Relaxed structures: Pbam Y4C5(010) on F-43m BN(110)

2 cells of Y4C5(010) on 5 of BN(110), with [001] along [001]; the film is strained by −1.4% and −2.8% in the plane and +1.1% along its normal. The learned potential PET-MAD placed the film on the substrate, for up to three pairs of terminations. DFT then relaxed up to 6 Å on each side of the interface, with the rest of the substrate held and the rest of the film rigid, and the same atoms of each slab alone.

The interface (55 B, 20 C, 55 N and 16 Y atoms), relaxed in r2SCAN+rVV10:
146
Lattice="0 3.6106 0 -12.7653 0 0 0 0 38.4" pbc="T T F"
N -11.489 2.765 6.74
N -8.936 2.765 6.74
N -6.383 2.765 6.74
N -3.83 2.765 6.74
N -1.277 2.765 6.74
B -10.213 3.421 6.96
B -7.66 3.421 6.96
B -5.107 3.421 6.96
B -2.554 3.421 6.96
B -0.001 3.421 6.96
N -10.213 0.923 7.981
N -7.66 0.923 7.981
N -5.106 0.923 7.981
N -2.553 0.923 7.981
N 0 0.923 7.981
B -11.489 1.801 7.963
B -8.936 1.801 7.963
B -6.383 1.801 7.963
B -3.83 1.801 7.963
B -1.277 1.801 7.963
N -11.489 2.706 9.288
N -8.936 2.706 9.288
N -6.383 2.706 9.288
N -3.83 2.706 9.288
N -1.277 2.706 9.288
B -10.212 3.607 9.304
B -7.659 3.607 9.304
B -5.106 3.607 9.304
B -2.553 3.607 9.304
B 0 3.607 9.304
N -10.212 0.903 10.557
N -7.659 0.903 10.557
N -5.106 0.903 10.557
N -2.553 0.903 10.557
N 0 0.903 10.557
B -11.489 1.805 10.557
B -8.936 1.805 10.557
B -6.383 1.805 10.557
B -3.83 1.805 10.557
B -1.276 1.805 10.557
B -10.212 0 11.833
B -7.659 0 11.833
B -5.106 0 11.833
B -2.553 0 11.833
B 0 0 11.833
N -11.489 2.708 11.833
N -8.936 2.708 11.833
N -6.383 2.708 11.833
N -3.83 2.708 11.833
N -1.276 2.708 11.833
N -10.212 0.903 13.11
N -7.659 0.903 13.11
N -5.106 0.903 13.11
N -2.553 0.903 13.11
N 0 0.903 13.11
B -11.489 1.805 13.11
B -8.936 1.805 13.11
B -6.383 1.805 13.11
B -3.83 1.805 13.11
B -1.276 1.805 13.11
B -10.212 0 14.386
B -7.659 0 14.386
B -5.106 0 14.386
B -2.553 0 14.386
B 0 0 14.386
N -11.489 2.708 14.386
N -8.936 2.708 14.386
N -6.383 2.708 14.386
N -3.83 2.708 14.386
N -1.276 2.708 14.386
N -10.212 0.903 15.663
N -7.659 0.903 15.663
N -5.106 0.903 15.663
N -2.553 0.903 15.663
N 0 0.903 15.663
B -11.489 1.805 15.663
B -8.936 1.805 15.663
B -6.383 1.805 15.663
B -3.83 1.805 15.663
B -1.276 1.805 15.663
N -11.485 2.706 16.934
N -8.941 2.703 16.938
N -6.38 2.704 16.928
N -3.828 2.705 16.945
N -1.28 2.702 16.924
B -12.754 3.594 16.896
B -7.665 3.597 16.915
B -2.564 3.597 16.915
B -10.206 0.004 16.969
B -5.108 0.002 16.953
N -12.763 0.92 18.192
N -7.664 0.913 18.205
N -2.551 0.906 18.241
B -11.465 1.798 18.249
B -6.378 1.792 18.227
B -1.275 1.779 18.202
N -10.221 0.904 18.281
N -5.101 0.913 18.25
B -8.955 1.79 18.263
B -3.842 1.798 18.27
B -12.743 3.449 19.18
B -7.686 3.458 19.236
B -2.563 3.422 19.276
N -6.406 2.729 19.437
N -1.259 2.756 19.442
N -11.549 2.721 19.492
N -8.901 2.709 19.489
N -3.799 2.732 19.517
B -5.106 3.561 19.518
B -10.211 3.521 19.641
C -5.215 0.562 21.016
C -10.223 0.433 21.252
Y -7.334 2.283 21.52
Y -0.235 2.256 21.478
C -8.887 0.474 21.878
C -11.451 0.491 22.048
C -1.923 0.514 22.144
C -5.49 0.554 22.263
Y -3.723 2.35 22.588
Y -10.102 2.281 23.092
C -8.396 0.504 23.24
C -2.008 0.531 23.447
Y -6.206 0.538 24.574
Y -12.533 0.497 24.664
C -4.634 2.337 25.076
C -11.036 2.304 25.235
Y -3.069 0.528 25.674
Y -9.393 0.498 25.771
C -7.201 0.514 27.09
C -0.818 0.514 27.09
Y -11.715 2.319 27.52
Y -5.333 2.319 27.52
C -10.124 0.512 28.006
C -3.742 0.512 28.006
C -6.885 0.515 28.389
C -0.502 0.515 28.389
Y -8.518 2.321 28.749
Y -2.135 2.321 28.749
C -10.328 0.519 29.33
C -3.946 0.519 29.33
Y -12.633 0.515 30.659
Y -6.251 0.515 30.659
C -7.89 2.323 31.072
C -1.507 2.323 31.072
Y -9.348 0.518 31.584
Y -2.965 0.518 31.584

The strained slab of Pbam Y4C5(010) alone (20 C and 16 Y atoms), relaxed in r2SCAN+rVV10:
36
Lattice="0 3.6106 0 -12.7653 0 0 0 0 24" pbc="T T F"
C -5.139 0.545 6.718
C -11.522 0.551 6.718
Y -6.7 2.356 7.016
Y -0.317 2.358 7.016
C -8.207 0.552 7.697
C -1.824 0.554 7.697
C -11.443 0.555 8.011
C -5.061 0.557 8.011
Y -9.867 2.36 8.443
Y -3.484 2.361 8.443
C -7.831 0.555 8.957
C -1.448 0.556 8.957
Y -12.089 0.555 10.351
Y -5.706 0.557 10.351
C -10.466 2.36 10.783
C -4.084 2.361 10.783
Y -8.909 0.555 11.352
Y -2.526 0.556 11.352
C -6.662 0.556 12.742
C -0.28 0.556 12.742
Y -11.177 2.362 13.171
Y -4.794 2.362 13.171
C -9.586 0.555 13.657
C -3.203 0.555 13.657
C -12.729 0.557 14.041
C -6.347 0.557 14.041
Y -7.98 2.363 14.4
Y -1.597 2.363 14.4
C -9.79 0.561 14.981
C -3.407 0.561 14.981
Y -12.095 0.558 16.31
Y -5.712 0.558 16.31
C -7.351 2.365 16.724
C -0.969 2.365 16.724
Y -8.809 0.561 17.235
Y -2.426 0.561 17.235

The interface (55 B, 20 C, 55 N and 16 Y atoms), relaxed in r2SCAN+rVV10:
146
Lattice="0 3.6106 0 -12.7653 0 0 0 0 38.4" pbc="T T F"
N -11.489 2.765 6.551
N -8.936 2.765 6.551
N -6.383 2.765 6.551
N -3.83 2.765 6.551
N -1.277 2.765 6.551
B -10.213 3.421 6.77
B -7.66 3.421 6.77
B -5.107 3.421 6.77
B -2.554 3.421 6.77
B -0.001 3.421 6.77
N -10.213 0.923 7.791
N -7.66 0.923 7.791
N -5.106 0.923 7.791
N -2.553 0.923 7.791
N 0 0.923 7.791
B -11.489 1.801 7.773
B -8.936 1.801 7.773
B -6.383 1.801 7.773
B -3.83 1.801 7.773
B -1.277 1.801 7.773
N -11.489 2.706 9.098
N -8.936 2.706 9.098
N -6.383 2.706 9.098
N -3.83 2.706 9.098
N -1.277 2.706 9.098
B -10.212 3.607 9.114
B -7.659 3.607 9.114
B -5.106 3.607 9.114
B -2.553 3.607 9.114
B 0 3.607 9.114
N -10.212 0.903 10.367
N -7.659 0.903 10.367
N -5.106 0.903 10.367
N -2.553 0.903 10.367
N 0 0.903 10.367
B -11.489 1.805 10.367
B -8.936 1.805 10.367
B -6.383 1.805 10.367
B -3.83 1.805 10.367
B -1.276 1.805 10.367
B -10.212 0 11.643
B -7.659 0 11.643
B -5.106 0 11.643
B -2.553 0 11.643
B 0 0 11.643
N -11.489 2.708 11.643
N -8.936 2.708 11.643
N -6.383 2.708 11.643
N -3.83 2.708 11.643
N -1.276 2.708 11.643
N -10.212 0.903 12.92
N -7.659 0.903 12.92
N -5.106 0.903 12.92
N -2.553 0.903 12.92
N 0 0.903 12.92
B -11.489 1.805 12.92
B -8.936 1.805 12.92
B -6.383 1.805 12.92
B -3.83 1.805 12.92
B -1.276 1.805 12.92
B -10.212 0 14.196
B -7.659 0 14.196
B -5.106 0 14.196
B -2.553 0 14.196
B 0 0 14.196
N -11.489 2.708 14.196
N -8.936 2.708 14.196
N -6.383 2.708 14.196
N -3.83 2.708 14.196
N -1.276 2.708 14.196
N -10.212 0.903 15.473
N -7.659 0.903 15.473
N -5.106 0.903 15.473
N -2.553 0.903 15.473
N 0 0.903 15.473
B -11.489 1.805 15.473
B -8.936 1.805 15.473
B -6.383 1.805 15.473
B -3.83 1.805 15.473
B -1.276 1.805 15.473
N -11.492 2.698 16.723
N -8.935 2.706 16.738
N -3.833 2.706 16.748
B -10.214 3.594 16.702
B -7.643 3.602 16.736
B -0.012 3.594 16.726
B -5.106 0.01 16.796
N -6.384 2.711 16.76
N -1.276 2.703 16.752
B -2.564 3.606 16.754
N -12.759 0.888 18.046
N -10.213 0.92 17.994
N -7.67 0.915 18.049
B -11.496 1.777 18.002
B -8.931 1.792 18.014
N -5.12 0.931 18.096
N -2.537 0.921 18.051
B -6.369 1.806 18.09
B -3.848 1.808 18.056
B -1.274 1.787 18.059
B -10.237 3.463 19.006
B -12.741 3.423 19.115
B -7.656 3.464 19.127
N -11.461 2.707 19.212
N -3.811 2.757 19.226
B -2.526 3.529 19.22
N -6.438 2.717 19.336
N -1.239 2.72 19.328
N -8.967 2.772 19.28
B -5.127 3.526 19.538
Y -3.453 1.923 21.189
C -5.144 0.331 21.293
Y -10.131 2.182 21.252
C -11.577 0.42 21.74
Y -6.76 2.165 21.766
Y -0.449 2.257 21.956
C -8.892 2.181 23.409
C -2.553 2.195 23.476
Y -4.614 0.332 23.763
Y -11.031 0.399 24.007
C -6.173 2.157 24.159
C -12.595 2.206 24.295
C -9.384 2.19 24.64
C -3.04 2.187 24.707
Y -7.75 0.374 25.135
Y -1.436 0.393 25.176
C -6.009 2.172 25.497
C -12.442 2.2 25.622
Y -10.143 2.189 26.977
Y -3.761 2.189 26.977
C -8.572 0.379 27.501
C -2.189 0.379 27.501
Y -6.97 2.184 27.96
Y -0.587 2.184 27.96
C -11.165 2.181 29.436
C -4.782 2.181 29.436
Y -9.214 0.376 29.904
Y -2.831 0.376 29.904
C -7.565 2.184 30.26
C -1.182 2.184 30.26
C -10.831 2.183 30.719
C -4.449 2.183 30.719
Y -12.403 0.379 31.22
Y -6.021 0.379 31.22
C -7.648 2.179 31.555
C -1.265 2.179 31.555

The strained slab of Pbam Y4C5(010) alone (20 C and 16 Y atoms), relaxed in r2SCAN+rVV10:
36
Lattice="0 3.6106 0 -12.7653 0 0 0 0 24" pbc="T T F"
Y -10.078 2.269 6.738
Y -3.696 2.269 6.738
C -11.52 0.463 7.226
C -5.137 0.463 7.226
Y -6.737 2.268 7.672
Y -0.355 2.268 7.672
C -9.112 2.269 9.008
C -2.729 2.269 9.008
Y -10.849 0.463 9.552
Y -4.466 0.463 9.552
C -12.498 2.269 9.974
C -6.116 2.269 9.974
C -9.223 2.269 10.343
C -2.84 2.269 10.343
Y -7.669 0.463 10.813
Y -1.286 0.463 10.813
C -12.051 2.269 11.225
C -5.668 2.269 11.225
Y -9.902 2.271 12.655
Y -3.519 2.271 12.655
C -8.33 0.461 13.178
C -1.948 0.461 13.178
Y -6.728 2.267 13.637
Y -0.346 2.267 13.637
C -10.923 2.263 15.113
C -4.541 2.263 15.113
Y -8.972 0.459 15.582
Y -2.59 0.459 15.582
C -7.323 2.266 15.937
C -0.94 2.266 15.937
C -10.59 2.266 16.396
C -4.207 2.266 16.396
Y -12.162 0.461 16.898
Y -5.779 0.461 16.898
C -7.406 2.261 17.232
C -1.023 2.261 17.232
